Relaxed point defects in CaBiTaO5 (Pbca)

Each is one defect in a periodic cell, named by the atoms that it adds and removes. Nearby atoms may have rearranged, and its site needn't be the most stable one. Unless it was free, the lattice is the bulk crystal's, which may come from another functional.

Ca in place of one O atom (Bi16Ca17O79Ta16, charge -4), loosely relaxed in r2SCAN:
128
Lattice="-10.9639 0 0 -5.4819 0 10.4182 0 16.0822 0" pbc="T T T"
O -9.988 7.639 0.029
O -1.695 0.536 0.053
O -6.805 6.129 0.05
O -4.606 7.734 0.083
O -7.077 13.753 0.07
O -1.554 13.84 0.105
O -9.504 15.523 0.123
O -3.993 15.49 0.111
O -1.209 5.856 0.163
Bi -8.298 4.087 0.355
Ta -8.078 14.881 1.21
Ca -8.415 9.342 1.317
Ta -2.604 14.912 1.257
Ca -10.873 1.142 1.375
Ta -11.078 6.749 1.414
Ta -5.702 6.755 1.428
Ca -2.987 9.201 1.366
Ca -5.49 1.217 1.532
Bi -2.88 3.883 1.455
O -4.746 5.166 1.53
Bi -10.776 12.012 1.503
Bi -5.273 12.036 1.48
O -8.806 13.327 2.064
O -3.254 13.275 2.058
O -1.417 10.766 2.301
O -6.927 10.894 2.289
O -10.487 5.298 2.401
O -1.39 7.776 2.394
O -6.835 8.131 2.396
O -12.183 2.687 2.512
O -6.836 15.582 2.49
O -1.35 15.72 2.485
O -9.568 7.812 2.659
O -4 2.673 2.751
O -7.151 5.811 2.808
O -4.198 7.647 2.754
O -4.137 10.781 2.823
O -4.112 15.716 2.765
O -9.626 15.837 2.785
O -2.347 5.354 2.947
O -9.637 10.821 2.891
O -6.775 2.309 3.059
O -11.506 13.247 3.252
O -5.962 13.191 3.256
Ca -8.205 3.996 3.361
Bi -2.513 11.994 3.717
Bi -8.004 12.06 3.737
Ta -8.162 7.101 3.797
Ca -11.093 9.196 3.766
Ca -5.586 9.317 3.83
Ca -2.657 1.111 3.854
Ta -2.882 6.845 3.918
Ta -5.273 14.829 4.036
Ta -10.842 14.908 4.002
Ca -8.026 0.775 4.074
Bi -11.227 3.812 4.102
Bi -5.397 3.336 4.408
O -9.014 5.754 4.816
O -12.452 7.571 5.039
O -3.843 5.796 5.132
O -6.925 7.779 5.095
O -4.159 13.704 5.078
O -9.702 13.875 5.113
O -12.273 15.422 5.095
O -9.352 8.54 5.226
O -3.861 8.561 5.223
O -6.737 15.292 5.154
O -4.406 0.262 5.349
O -12.4 10.296 5.281
O -7.015 10.397 5.303
O -9.925 0.425 5.375
O -12.306 2.086 5.425
O -7.057 2.058 5.759
Ta -13.476 9.208 6.392
Ta -8.038 9.229 6.436
Ca -10.736 6.85 6.495
Ca -5.333 6.896 6.535
Ta -11.16 1.187 6.609
Ta -5.593 1.178 6.609
Bi -13.81 4.133 6.596
Ca -13.863 14.83 6.616
Bi -10.714 12.131 6.652
Bi -5.274 12.096 6.709
Ca -8.382 14.898 6.721
Bi -8.327 4.119 6.861
O -14.201 10.857 7.125
O -8.738 10.881 7.198
O -10.445 2.79 7.297
O -4.925 2.737 7.428
O -12.274 5.341 7.536
O -12.351 13.302 7.532
O -12.271 8.307 7.565
O -6.824 8.362 7.627
O -6.876 13.332 7.581
O -12.354 0.149 7.726
O -6.772 5.391 7.653
O -6.855 0.286 7.794
O -15.058 5.416 7.857
O -9.554 8.44 7.892
O -15.08 8.464 7.901
O -15.091 0.217 7.959
O -9.648 0.297 8.001
O -9.53 5.483 7.976
O -15.093 13.281 8.117
O -9.618 13.319 8.105
O -13.087 2.569 8.191
O -11.461 10.844 8.243
O -6.039 10.83 8.325
O -7.768 2.822 8.572
Bi -13.439 12.01 8.866
Bi -8 12.064 8.924
Ca -13.675 6.97 8.954
Ca -5.634 14.861 9.046
Ta -13.836 1.105 9.109
Bi -11.232 4.186 9.056
Bi -5.485 4.254 9.057
Ca -8.131 6.947 9.067
Ca -11.115 14.855 9.075
Ta -8.491 1.21 9.242
Ta -10.847 9.234 9.183
Ta -5.396 9.197 9.205
O -12.481 9.01 10.038
O -14.984 2.146 10.195
O -6.944 8.773 10.17
O -9.698 2.156 10.295
O -15.4 10.371 10.348
O -9.817 10.387 10.295
O -12.588 0.394 10.393

Ca in place of one O atom (Bi16Ca17O79Ta16, charge +3, atomic moments summing to 0.7 μB), loosely relaxed in r2SCAN:
128
Lattice="-10.9639 0 0 -5.4819 0 10.4182 0 16.0822 0" pbc="T T T"
O -9.799 7.585 0.045
O -9.406 15.537 0.042
O -9.353 2.172 0.088
O -1.231 5.789 0.097
O -6.811 5.881 0.116
O -4.333 7.628 0.07
O -1.548 13.76 0.05
Ta -8.014 14.811 1.132
Bi -3.015 3.827 1.223
Ta -11.147 6.898 1.213
Ta -5.673 6.911 1.218
Ta -2.615 14.815 1.185
Ca -10.872 0.973 1.267
Bi -8.486 3.887 1.346
Ca -5.388 1.06 1.391
Ca -8.383 9.169 1.39
Ca -2.917 9.167 1.385
Bi -10.738 11.901 1.49
Bi -5.261 11.921 1.491
O -4.957 5.155 1.817
O -10.467 5.208 1.927
O -3.29 13.217 1.992
O -8.755 13.284 1.99
O -1.321 2.645 2.184
O -6.897 10.731 2.339
O -1.393 10.692 2.31
O -6.793 15.571 2.414
O -1.383 15.61 2.439
O -7.055 2.65 2.545
O -1.455 7.626 2.472
O -6.913 7.68 2.471
O -4.084 2.655 2.691
O -9.653 7.613 2.728
O -4.198 7.613 2.713
O -4.078 15.698 2.711
O -4.145 10.673 2.835
O -9.622 15.824 2.767
O -9.616 10.708 2.878
O -2.285 5.136 3.183
O -7.642 5.224 3.21
O -11.482 13.16 3.294
O -5.94 13.16 3.279
Bi -11.474 4.035 3.539
Bi -5.516 3.977 3.584
Bi -7.996 11.931 3.717
Bi -2.525 11.88 3.705
Ca -2.605 1.131 3.766
Ca -11.104 9.125 3.805
Ca -5.643 9.155 3.816
Ca -7.919 0.718 3.914
Ta -10.845 14.859 3.858
Ta -8.389 6.852 3.985
Ta -2.948 6.856 3.975
Ta -5.226 14.79 3.963
Ca -8.507 3.518 4.443
O -4.056 5.749 5.031
O -9.714 1.639 5.142
O -9.374 5.623 5.1
O -12.516 7.438 5.136
O -7.035 7.529 5.135
O -4.073 13.858 5.092
O -9.648 14.17 5.107
O -11.9 15.854 5.111
O -3.874 8.46 5.223
O -12.466 10.24 5.24
O -7.076 10.263 5.223
O -6.559 15.475 5.164
O -4.271 0.588 5.293
O -6.754 2.238 5.299
O -9.409 8.398 5.273
O -12.402 2.48 5.351
Ta -11.176 1.467 6.362
Ta -13.524 9.223 6.418
Ta -8.075 9.199 6.425
Ta -5.62 1.258 6.469
Ca -10.81 6.86 6.609
Ca -5.348 6.907 6.608
Ca -13.79 15.043 6.582
Bi -13.931 4.155 6.742
Bi -5.216 12.149 6.69
Bi -10.69 12.171 6.684
Ca -8.251 14.86 6.711
O -14.209 10.872 7.125
O -5.003 2.892 7.227
O -8.752 10.83 7.185
Bi -8.491 4.083 7.276
O -10.617 2.923 7.446
O -12.324 13.403 7.465
O -12.3 5.352 7.632
O -12.285 8.42 7.641
O -6.828 13.336 7.574
O -6.898 0.44 7.686
O -12.409 0.531 7.656
O -6.833 5.378 7.733
O -6.82 8.438 7.663
O -9.588 0.398 7.822
O -9.564 8.385 7.93
O -15.042 8.46 7.915
O -15.135 0.395 7.97
O -15.05 13.396 8.02
O -15.056 5.449 8.072
O -9.576 13.358 8.078
O -11.451 10.877 8.307
O -5.954 10.871 8.376
O -13.35 2.914 8.509
O -9.607 5.325 8.518
O -7.612 2.837 8.78
Bi -13.438 12.159 8.837
Bi -7.976 12.089 8.92
Ca -11.117 14.996 8.895
Bi -5.578 4.212 9.028
Ca -13.565 6.994 9.005
Ca -5.613 14.892 8.991
Bi -11.391 4.145 9.139
Ca -8.059 7.005 9.099
Ta -10.782 9.254 9.145
Ta -8.42 1.076 9.198
Ta -13.847 1.169 9.161
Ta -5.304 9.245 9.172
O -7.066 0.35 10.323
O -12.506 0.433 10.305
O -9.506 2.181 10.336
O -12.135 8.589 10.333
O -9.73 10.328 10.283
O -6.659 8.538 10.35
O -15.248 10.307 10.356
O -12.457 13.788 10.386
O -9.423 15.574 10.409

Ca in place of one O atom (Bi16Ca17O79Ta16, charge +1, atomic moments summing to 0.7 μB), loosely relaxed in r2SCAN:
128
Lattice="-10.9639 0 0 -5.4819 0 10.4182 0 16.0822 0" pbc="T T T"
O -3.949 15.538 0.012
O -1.206 5.807 0.096
O -9.823 7.61 0.051
O -4.316 7.716 0.065
O -1.545 13.771 0.062
O -9.461 15.486 0.084
Ta -8.03 14.824 1.136
Ta -5.644 6.921 1.197
Ta -2.603 14.837 1.202
Ca -10.883 1.05 1.349
Bi -2.895 3.885 1.294
Ta -11.132 6.869 1.259
Ca -5.395 1.095 1.405
Bi -8.678 3.723 1.414
Ca -8.388 9.179 1.389
Ca -2.911 9.207 1.363
Bi -10.728 11.926 1.49
Bi -5.269 11.941 1.492
O -5.014 5.178 1.787
O -3.288 13.228 1.995
O -8.748 13.286 2.013
O -10.511 5.266 2.079
O -1.321 2.722 2.309
O -6.901 10.747 2.337
O -1.391 10.725 2.299
O -6.913 7.665 2.436
O -1.426 7.713 2.447
O -6.767 15.551 2.414
O -6.94 2.6 2.548
O -1.362 15.618 2.47
O -4.046 2.676 2.693
O -9.621 7.66 2.74
O -4.197 7.672 2.7
O -4.057 15.71 2.71
O -4.15 10.689 2.823
O -9.602 15.815 2.782
O -2.422 5.274 2.949
O -9.615 10.734 2.886
O -7.662 5.195 3.223
O -11.488 13.159 3.299
O -5.925 13.157 3.288
Bi -5.534 3.968 3.533
Bi -7.988 11.948 3.727
Bi -2.529 11.896 3.704
Ca -2.581 1.151 3.783
Bi -11.43 4.065 3.819
Ca -11.1 9.143 3.805
Ca -5.661 9.161 3.8
Ca -7.886 0.738 3.88
Ta -2.948 6.858 3.909
Ta -10.828 14.85 3.873
Ta -8.39 6.813 3.967
Ta -5.212 14.806 3.962
Ca -8.515 3.456 4.456
O -4.015 5.79 5.036
O -9.379 5.627 5.13
O -12.548 7.505 5.109
O -7.047 7.535 5.11
O -4.064 13.843 5.078
O -9.634 14.1 5.1
O -11.899 15.781 5.143
O -3.922 8.528 5.234
O -12.461 10.27 5.24
O -7.093 10.263 5.217
O -6.567 15.448 5.157
O -4.286 0.55 5.268
O -9.625 1.432 5.267
O -6.757 2.209 5.327
O -9.425 8.399 5.278
O -12.354 2.365 5.407
Ta -13.527 9.216 6.392
Ta -8.087 9.184 6.419
Ta -5.621 1.231 6.476
Ta -11.112 1.393 6.45
Ca -10.84 6.858 6.589
Ca -5.345 6.914 6.58
Ca -13.773 15.017 6.565
Bi -13.861 4.161 6.656
Bi -5.22 12.145 6.685
Bi -10.686 12.165 6.668
Ca -8.262 14.882 6.696
O -14.217 10.878 7.111
O -4.983 2.851 7.232
O -8.754 10.828 7.184
Bi -8.512 4.082 7.299
O -10.591 2.889 7.48
O -12.323 13.385 7.462
O -12.29 5.321 7.611
O -12.298 8.409 7.632
O -6.82 8.427 7.64
O -6.835 13.343 7.563
O -12.377 0.44 7.687
O -6.876 0.4 7.698
O -6.829 5.377 7.717
O -15.114 0.328 7.935
O -9.6 0.345 7.858
O -9.563 8.379 7.916
O -15.049 8.464 7.913
O -15.037 5.445 7.987
O -15.058 13.38 8.022
O -9.581 13.35 8.075
O -11.456 10.878 8.282
O -13.313 2.864 8.432
O -5.957 10.873 8.364
O -9.613 5.316 8.557
O -7.599 2.807 8.763
Bi -13.442 12.133 8.821
Bi -7.974 12.088 8.912
Ca -11.12 14.961 8.933
Bi -5.528 4.208 8.979
Ca -13.599 6.99 8.986
Ca -5.621 14.899 9.006
Ta -13.863 1.166 9.115
Ca -8.057 7.001 9.098
Ta -10.772 9.27 9.143
Ta -8.446 1.088 9.228
Bi -11.432 4.146 9.205
Ta -5.309 9.247 9.178
O -9.715 10.387 10.249
O -12.576 0.444 10.347
O -14.988 2.126 10.329
O -9.572 2.148 10.286
O -12.138 6.006 10.347
O -6.698 8.589 10.305
O -12.149 8.704 10.319
O -7.097 0.38 10.386
O -15.26 10.328 10.359
O -12.486 13.779 10.389

Ca in place of one O atom (Bi16Ca17O79Ta16, charge -1, atomic moments summing to 0.8 μB), loosely relaxed in r2SCAN:
128
Lattice="-10.9639 0 0 -5.4819 0 10.4182 0 16.0822 0" pbc="T T T"
O -1.585 13.852 0.045
O -1.14 5.795 0.12
O -6.744 5.942 0.091
O -9.848 7.604 0.091
O -4.332 7.555 0.07
O -7.071 13.772 0.076
O -9.497 15.521 0.077
O -3.997 15.547 0.056
Bi -8.2 4.067 0.16
Ta -8.092 14.885 1.205
Ta -2.638 14.892 1.219
Ca -10.925 1.076 1.329
Ta -5.621 6.851 1.296
Ca -5.487 1.204 1.418
Ta -11.037 6.747 1.372
Ca -8.365 9.2 1.374
Ca -2.876 9.186 1.378
Bi -2.8 3.866 1.481
Bi -10.736 11.972 1.503
Bi -5.262 11.966 1.493
O -4.979 5.168 1.95
O -3.274 13.244 1.997
O -8.799 13.316 2.062
O -10.436 5.242 2.286
O -6.891 10.773 2.341
O -1.39 10.751 2.329
O -1.351 7.71 2.434
O -12.223 2.701 2.507
O -6.856 7.764 2.469
O -6.842 15.657 2.459
O -1.374 15.683 2.454
O -4.041 2.641 2.73
O -9.548 7.733 2.747
O -4.15 7.717 2.724
O -4.126 15.696 2.703
O -9.607 15.829 2.74
O -6.974 2.591 2.769
O -9.617 10.776 2.887
O -4.13 10.757 2.86
O -2.346 5.32 2.974
Ca -8.77 3.962 3.088
O -5.992 13.222 3.205
O -11.5 13.252 3.211
O -7.284 5.444 3.552
Bi -5.57 3.885 3.711
Bi -7.996 12.005 3.729
Bi -2.506 11.977 3.702
Ca -2.664 1.055 3.786
Ca -11.088 9.175 3.798
Ca -5.617 9.241 3.824
Ta -2.899 6.87 3.915
Ca -7.979 0.877 3.985
Ta -8.309 6.992 4.037
Ta -10.8 14.884 3.96
Ta -5.314 14.857 3.977
Bi -11.481 3.822 4.31
O -9.408 5.795 5.018
O -3.96 5.824 5.053
O -12.513 7.567 5.097
O -9.717 13.831 5.094
O -4.214 13.813 5.085
O -6.718 15.416 5.146
O -12.169 15.5 5.128
O -4.439 0.501 5.228
O -6.988 7.753 5.189
O -9.844 0.425 5.286
O -9.367 8.528 5.284
O -3.898 8.569 5.257
O -12.429 10.3 5.281
O -6.993 10.383 5.33
O -12.405 2.066 5.408
O -6.891 2.174 5.52
Ta -13.497 9.224 6.413
Ta -11.164 1.088 6.484
Ta -5.685 1.185 6.541
Ta -8.018 9.243 6.467
Bi -13.888 4.139 6.593
Ca -10.799 6.867 6.564
Ca -5.299 6.959 6.566
Ca -13.859 14.862 6.594
Bi -8.293 4.123 6.74
Bi -10.726 12.119 6.706
Bi -5.267 12.097 6.706
Ca -8.39 14.877 6.661
O -10.495 2.792 7.091
O -14.202 10.863 7.16
O -8.751 10.86 7.238
O -4.952 2.763 7.274
O -12.295 5.29 7.53
O -12.357 13.325 7.538
O -6.883 13.326 7.545
O -6.769 5.392 7.559
O -12.276 8.374 7.636
O -12.389 0.223 7.698
O -6.923 0.298 7.739
O -6.789 8.426 7.677
O -4.165 0.233 7.91
O -9.701 0.32 7.92
O -15.045 5.441 7.885
O -15.031 8.448 7.946
O -9.528 8.389 7.936
O -9.508 5.363 8.025
O -15.099 13.327 8.085
O -9.621 13.336 8.109
O -13.218 2.662 8.267
O -7.803 2.796 8.432
O -11.471 10.837 8.369
O -5.979 10.873 8.403
Bi -11.077 4.054 8.837
Bi -13.486 12.089 8.896
Bi -7.988 12.109 8.941
Bi -5.52 4.229 8.986
Ca -13.596 6.96 8.992
Ca -11.141 14.874 9.049
Ca -5.655 14.871 9
Ta -13.902 1.093 9.106
Ca -8.037 6.922 9.051
Ta -8.497 1.187 9.172
Ta -10.774 9.225 9.171
Ta -5.318 9.23 9.218
O -15.04 2.139 10.223
O -9.677 2.199 10.215
O -12.609 0.4 10.348
O -12.169 8.636 10.3
O -6.772 8.665 10.255
O -9.735 10.302 10.323
O -7.182 0.55 10.411
O -15.249 10.334 10.368

Ca in place of one O atom (Bi16Ca17O79Ta16, charge -3, atomic moments summing to 0.7 μB), loosely relaxed in r2SCAN:
128
Lattice="-10.9639 0 0 -5.4819 0 10.4182 0 16.0822 0" pbc="T T T"
O -1.717 0.557 0.061
O -6.855 6.104 0.141
O -9.995 7.625 0.051
O -4.62 7.672 0.098
O -7.079 13.765 0.104
O -1.581 13.848 0.077
O -9.513 15.512 0.125
O -4.006 15.516 0.11
O -1.19 5.81 0.173
Bi -8.276 4.096 0.257
Ta -8.09 14.896 1.228
Ta -2.614 14.912 1.249
Ca -8.412 9.32 1.333
Ca -10.882 1.137 1.352
Ta -11.056 6.71 1.428
Ca -2.974 9.201 1.383
Ca -5.505 1.214 1.493
Bi -2.864 3.896 1.45
Ta -5.703 6.735 1.472
Bi -10.768 12.004 1.515
Bi -5.27 12.033 1.497
O -4.775 5.123 1.688
O -8.814 13.346 2.094
O -3.243 13.274 2.056
O -1.414 10.766 2.322
O -6.915 10.884 2.311
O -10.436 5.253 2.414
O -1.368 7.753 2.385
O -6.839 8.096 2.424
O -12.202 2.692 2.508
O -6.844 15.634 2.511
O -1.338 15.698 2.473
O -3.997 2.633 2.745
O -9.555 7.779 2.683
O -4.111 15.715 2.749
O -4.18 7.667 2.755
O -9.613 15.866 2.782
O -2.312 5.344 2.94
O -7.099 5.78 2.948
O -9.631 10.811 2.896
O -4.132 10.794 2.85
O -6.831 2.445 2.969
Ca -8.414 4.058 3.214
O -11.496 13.245 3.267
O -5.979 13.233 3.265
Bi -2.501 11.995 3.727
Ca -2.621 1.075 3.824
Ca -11.088 9.181 3.769
Ca -5.579 9.322 3.843
Bi -8.008 12.049 3.751
Ta -2.882 6.836 3.913
Ta -8.156 7.105 3.853
Ta -10.81 14.903 3.991
Ta -5.295 14.873 4.024
Ca -8.016 0.851 4.062
Bi -5.409 3.51 4.168
Bi -11.309 3.792 4.161
O -9.024 5.748 4.858
O -12.458 7.541 5.04
O -3.905 5.78 5.067
O -6.915 7.796 5.129
O -4.191 13.793 5.102
O -9.669 13.878 5.098
O -12.219 15.446 5.113
O -9.341 8.531 5.241
O -3.86 8.543 5.245
O -6.701 15.411 5.205
O -4.409 0.436 5.281
O -12.408 10.28 5.277
O -7.003 10.4 5.33
O -9.886 0.438 5.374
O -12.319 2.071 5.416
O -6.912 2.135 5.649
Ta -13.475 9.202 6.408
Ca -10.733 6.85 6.501
Ca -5.308 6.93 6.544
Ta -8.028 9.229 6.458
Ta -5.634 1.143 6.616
Ta -11.16 1.153 6.591
Bi -13.816 4.123 6.58
Ca -13.835 14.819 6.619
Bi -10.709 12.114 6.673
Bi -5.26 12.089 6.71
Ca -8.383 14.889 6.717
Bi -8.333 4.131 6.844
O -14.188 10.85 7.143
O -8.743 10.873 7.212
O -4.904 2.721 7.348
O -10.464 2.784 7.264
O -12.266 5.32 7.517
O -6.771 5.395 7.608
O -12.267 8.291 7.568
O -6.816 8.362 7.65
O -12.344 13.291 7.551
O -6.869 13.32 7.568
O -12.352 0.134 7.727
O -6.875 0.278 7.807
O -15.05 5.427 7.816
O -15.102 0.185 7.933
O -9.548 8.425 7.916
O -15.07 8.464 7.929
O -9.662 0.294 7.993
O -9.526 5.464 7.983
O -15.082 13.271 8.123
O -9.612 13.316 8.112
O -13.098 2.549 8.159
O -11.453 10.825 8.258
O -6.024 10.831 8.329
O -7.788 2.803 8.538
Bi -13.438 12.003 8.884
Bi -7.988 12.067 8.928
Bi -11.212 4.14 8.999
Bi -5.471 4.241 9.009
Ca -13.662 6.962 8.97
Ca -5.625 14.833 9.041
Ta -13.853 1.091 9.085
Ca -8.117 6.939 9.079
Ca -11.12 14.84 9.083
Ta -8.515 1.207 9.245
Ta -10.849 9.213 9.203
Ta -5.397 9.198 9.221
O -12.487 8.976 10.046
O -15.018 2.136 10.146
O -6.951 8.775 10.175
O -9.725 2.178 10.275
O -9.843 10.355 10.34
O -12.611 0.404 10.39
O -15.403 10.363 10.374

Ca in place of one Ta atom (Bi16Ca17O80Ta15, charge -3), loosely relaxed in r2SCAN:
128
Lattice="-10.9639 0 0 -5.4819 0 10.4182 0 16.0822 0" pbc="T T T"
O -7.025 13.813 0.047
O -1.524 13.825 0.044
O -7.108 0.495 0.121
O -6.786 5.846 0.118
O -1.256 5.826 0.083
O -9.791 7.579 0.062
O -4.324 7.55 0.087
O -3.939 15.568 0.156
Ta -11.106 6.82 1.229
Ta -5.681 6.832 1.238
Ta -8.059 14.927 1.212
Ta -2.546 14.886 1.242
Ca -10.799 1.123 1.33
Ca -5.318 1.096 1.429
Ca -8.365 9.162 1.416
Ca -2.86 9.165 1.429
Bi -8.497 3.825 1.461
Bi -2.998 3.921 1.458
Bi -10.711 12.022 1.528
Bi -5.22 11.963 1.533
O -10.367 5.223 1.882
O -4.99 5.226 2.014
O -8.681 13.206 1.958
O -3.222 13.24 2.001
O -1.345 2.719 2.202
O -6.827 2.658 2.348
O -6.851 10.729 2.339
O -1.369 10.746 2.341
O -1.305 15.742 2.427
O -6.868 7.684 2.487
O -1.368 7.663 2.466
O -6.778 15.62 2.502
O -9.534 15.624 2.572
O -4.094 2.696 2.848
O -9.6 7.669 2.765
O -4.11 7.687 2.765
O -4.052 15.672 2.783
O -9.6 2.621 2.86
O -9.603 10.739 2.875
O -4.099 10.756 2.905
O -2.224 5.212 3.187
O -5.959 13.205 3.249
O -11.454 13.258 3.175
O -7.695 5.201 3.265
Bi -5.742 3.883 3.717
Bi -7.982 11.981 3.687
Bi -2.435 12.008 3.711
Ca -8.098 1.058 3.779
Ca -2.599 1.135 3.804
Bi -11.284 3.827 3.763
Ca -11.097 9.156 3.805
Ca -5.606 9.165 3.815
Ta -8.379 6.817 3.989
Ta -2.898 6.827 3.974
Ta -5.314 14.872 4
Ta -10.747 14.976 4.049
O -12.276 15.476 5.033
O -9.753 0.252 5.077
O -12.439 2.577 5.11
O -3.968 5.807 5.128
O -12.524 7.55 5.138
O -6.672 15.541 5.148
O -6.72 2.211 5.215
O -9.46 5.836 5.176
O -7.044 7.549 5.15
O -9.819 13.713 5.162
O -4.29 13.8 5.181
O -4.332 0.481 5.269
O -9.412 8.578 5.308
O -3.926 8.554 5.304
O -12.467 10.286 5.269
O -6.977 10.292 5.264
Ta -5.669 1.209 6.437
Ta -13.531 9.251 6.44
Ta -8.035 9.257 6.433
Ca -11.254 1.194 6.496
Ca -5.315 6.914 6.627
Ca -10.811 6.951 6.631
Ca -13.887 14.946 6.623
Ca -8.448 14.988 6.569
Bi -13.879 4.057 6.692
Bi -8.468 4.175 6.712
Bi -10.732 12.142 6.701
Bi -5.249 12.167 6.707
O -5.027 2.88 7.146
O -10.314 3.093 7.172
O -14.212 10.88 7.19
O -8.695 10.896 7.193
O -12.303 5.358 7.53
O -12.365 13.336 7.504
O -6.894 13.393 7.517
O -6.941 0.402 7.63
O -6.804 5.422 7.619
O -12.297 8.436 7.676
O -6.799 8.448 7.663
O -4.281 0.441 7.934
O -12.614 0.115 7.964
O -9.588 0.339 8.039
O -15.033 8.428 7.955
O -9.55 8.469 7.974
O -15.027 5.35 8.114
O -9.53 5.469 8.11
O -15.116 13.385 8.094
O -9.629 13.369 8.089
O -13.124 2.713 8.331
O -7.688 2.867 8.439
O -11.472 10.882 8.492
O -5.977 10.899 8.452
Bi -11.111 4.117 8.833
Bi -5.686 4.153 8.915
Bi -13.468 12.182 8.934
Bi -7.982 12.173 8.913
Ca -13.562 6.913 9.008
Ca -8.053 6.974 9.033
Ca -5.677 14.975 8.976
Ta -13.842 1.075 9.143
Ca -11.104 14.941 9.055
Ta -8.377 1.228 9.165
Ta -10.785 9.255 9.228
Ta -5.283 9.262 9.203
O -7.04 0.46 10.302
O -14.86 2.274 10.348
O -6.667 8.601 10.332
O -15.156 10.293 10.331
O -9.442 2.24 10.375
O -12.161 8.571 10.352
O -9.716 10.288 10.394
O -14.867 15.559 10.365

Ca in place of one Ta atom (Bi16Ca17O80Ta15, charge -2, atomic moments summing to 0.9 μB), loosely relaxed in r2SCAN:
128
Lattice="-10.9639 0 0 -5.4819 0 10.4182 0 16.0822 0" pbc="T T T"
O -7.05 13.827 0.038
O -7.127 0.513 0.133
O -6.729 5.822 0.091
O -1.208 5.792 0.084
O -9.765 7.528 0.082
O -4.286 7.547 0.108
O -1.524 13.836 0.052
O -3.937 15.577 0.149
Ta -11.109 6.828 1.242
Ta -5.654 6.824 1.23
Ta -8.071 14.931 1.219
Ta -2.551 14.889 1.244
Ca -10.803 1.134 1.329
Ca -5.326 1.096 1.416
Bi -8.48 3.846 1.448
Ca -8.349 9.163 1.411
Ca -2.857 9.165 1.432
Bi -3 3.906 1.474
Bi -10.713 12.034 1.539
Bi -5.219 11.96 1.536
O -10.428 5.214 2.003
O -4.953 5.211 2.009
O -8.684 13.217 1.977
O -3.235 13.249 2.007
O -6.837 2.678 2.326
O -1.355 2.694 2.298
O -6.848 10.725 2.35
O -1.367 10.752 2.346
O -1.316 15.759 2.431
O -6.854 7.671 2.476
O -1.373 7.669 2.473
O -6.789 15.626 2.504
O -9.549 15.641 2.579
O -9.592 2.657 2.84
O -4.117 2.684 2.838
O -9.596 7.673 2.753
O -4.095 7.654 2.793
O -4.065 15.681 2.786
O -9.599 10.745 2.876
O -4.097 10.75 2.905
O -7.688 5.201 3.242
O -2.176 5.216 3.177
O -5.969 13.209 3.245
O -11.47 13.281 3.171
Bi -11.243 3.91 3.712
Bi -5.749 3.889 3.707
Bi -7.978 11.977 3.691
Bi -2.439 12.012 3.713
Ca -8.111 1.075 3.777
Ca -2.638 1.147 3.813
Ca -11.082 9.172 3.81
Ca -5.591 9.151 3.819
Ta -8.37 6.823 3.975
Ta -2.855 6.824 3.991
Ta -5.327 14.876 3.996
Ta -10.782 15.015 4.045
O -12.306 15.556 5.034
O -9.796 0.309 5.067
O -9.473 5.819 5.132
O -7.023 7.522 5.139
O -12.473 7.554 5.121
O -6.721 2.23 5.216
O -3.839 5.721 5.198
O -9.869 13.763 5.176
O -4.31 13.806 5.184
O -6.68 15.569 5.151
O -4.344 0.473 5.266
O -12.727 2.74 5.272
O -3.898 8.485 5.307
O -9.384 8.559 5.302
O -12.474 10.281 5.273
O -6.956 10.276 5.272
Ta -5.677 1.197 6.422
Ta -13.524 9.24 6.448
Ta -8.02 9.251 6.441
Ca -11.301 1.21 6.523
Ca -5.297 6.896 6.618
Ca -10.785 6.952 6.621
Ca -13.895 14.941 6.624
Ca -8.468 15 6.562
Bi -13.874 4.033 6.713
Bi -8.46 4.178 6.679
Bi -10.735 12.144 6.686
Bi -5.258 12.165 6.707
O -4.97 2.901 7.088
O -10.32 3.108 7.102
O -14.227 10.855 7.199
O -8.689 10.884 7.196
O -12.301 5.33 7.484
O -12.372 13.325 7.49
O -6.9 13.394 7.513
O -6.951 0.403 7.624
O -6.785 5.411 7.609
O -12.291 8.419 7.671
O -6.79 8.424 7.664
O -4.3 0.454 7.929
O -12.63 0.105 7.979
O -9.612 0.352 8.031
O -15.028 8.399 7.964
O -9.54 8.457 7.98
O -15.005 5.319 8.126
O -9.52 5.463 8.09
O -15.121 13.378 8.099
O -9.633 13.365 8.083
O -13.105 2.703 8.319
O -7.69 2.862 8.408
O -5.985 10.88 8.45
O -11.47 10.869 8.477
Bi -11.091 4.101 8.806
Bi -5.699 4.121 8.901
Bi -13.474 12.176 8.931
Bi -7.989 12.174 8.909
Ca -13.538 6.912 9.019
Ca -8.036 6.954 9.037
Ca -5.685 14.974 8.974
Ca -11.105 14.927 9.052
Ta -13.859 1.066 9.155
Ta -8.384 1.227 9.155
Ta -10.772 9.257 9.223
Ta -5.28 9.253 9.197
O -7.043 0.481 10.3
O -14.868 2.3 10.327
O -12.136 8.547 10.349
O -15.149 10.271 10.325
O -9.445 2.257 10.355
O -6.636 8.561 10.353
O -9.71 10.288 10.394
O -14.881 15.579 10.367
